Relaxed crystal structures

CdSnSbP (Cc), relaxed in r2SCAN+rVV10:
{"group": "Cc", "cell": {"a": 8.798, "b": 8.82, "c": 7.436, "beta": 125.29}, "sites": [["Cd", "4a", 0, 0.149, 0], ["Sn", "4a", 0.0357, 0.3878, 0.5015], ["Sb", "4a", 0.1454, 0.1207, 0.75], ["P", "4a", 0.1445, 0.3806, 0.2507]]}

Ag2CdSnSe3S (Cm), relaxed in r2SCAN+rVV10:
{"group": "Cm", "cell": {"a": 8.288, "b": 8.402, "c": 7.384, "beta": 123.96}, "sites": [["Ag", "4b", 0, 0.2329, 0], ["Cd", "2a", 0.4915, 0, 0.4808], ["Sn", "2a", 0.998, 0, 0.4868], ["Se", "2a", 0.6271, 0, 0.2285], ["Se", "4b", 0.1184, 0.2435, 0.7349], ["S", "2a", 0.1192, 0, 0.2528]]}

Mg2SnGeN4 (Pmn21), relaxed in r2SCAN+rVV10:
{"group": "Pmn2_1", "cell": {"a": 6.522, "b": 5.843, "c": 5.319}, "sites": [["Mg", "4b", 0.249, 0.1654, 0], ["Sn", "2a", 0, 0.3458, 0.4962], ["Ge", "2a", 0, 0.6666, 0.9936], ["N", "2a", 0, 0.3629, 0.1062], ["N", "2a", 0, 0.6699, 0.6436], ["N", "4b", 0.2339, 0.8245, 0.1073]]}

Mg2SnGeN4 (Pc), relaxed in r2SCAN+rVV10:
{"group": "Pn", "cell": {"a": 6.716, "b": 5.703, "c": 5.317, "beta": 90.11}, "sites": [["Mg", "2a", 0.625, 0.8413, 0], ["Mg", "2a", 0.8768, 0.3261, 0.0011], ["Sn", "2a", 0.3731, 0.3292, 0.004], ["Ge", "2a", 0.1253, 0.8281, 0.0066], ["N", "2a", 0.1234, 0.8214, 0.3573], ["N", "2a", 0.3934, 0.3212, 0.3941], ["N", "2a", 0.6266, 0.8614, 0.3936], ["N", "2a", 0.8569, 0.3244, 0.3942]]}

Zn2SnGeN4 (Pc), relaxed in r2SCAN+rVV10:
{"group": "Pn", "cell": {"a": 6.559, "b": 5.644, "c": 5.325, "beta": 90.06}, "sites": [["Zn", "2a", 0.625, 0.8412, 0], ["Zn", "2a", 0.8755, 0.3248, 0.0012], ["Sn", "2a", 0.373, 0.3326, 0.001], ["Ge", "2a", 0.1241, 0.8316, 0.0015], ["N", "2a", 0.1258, 0.8262, 0.3513], ["N", "2a", 0.3894, 0.3252, 0.3896], ["N", "2a", 0.6229, 0.8583, 0.383], ["N", "2a", 0.8592, 0.3208, 0.384]]}

Ag2CdSnSe3S (P1), relaxed in r2SCAN+rVV10:
{"group": "P1", "cell": {"a": 5.954, "b": 6.123, "c": 7.182, "alpha": 65.07, "beta": 65.59, "gamma": 90.44}, "sites": [["Ag", "1a", 0, 0, 0], ["Ag", "1a", 0.5995, 0.221, 0.5547], ["Cd", "1a", 0.1701, 0.7529, 0.5174], ["Sn", "1a", 0.431, 0.495, 0.0252], ["Se", "1a", 0.0394, 0.5811, 0.2889], ["Se", "1a", 0.5695, 0.1228, 0.2471], ["Se", "1a", 0.7906, 0.8774, 0.7789], ["S", "1a", 0.3076, 0.4071, 0.7756]]}

CdSnSbP (I212121), relaxed in r2SCAN+rVV10:
{"group": "I2_12_12_1", "cell": {"a": 6.256, "b": 6.132, "c": 12.303}, "sites": [["Cd", "4c", 0, 0.25, 0.1465], ["Sn", "4c", 0, 0.25, 0.6327], ["P", "4a", 0.7346, 0, 0.25], ["Sb", "4b", 0.25, 1.0149, 0]]}
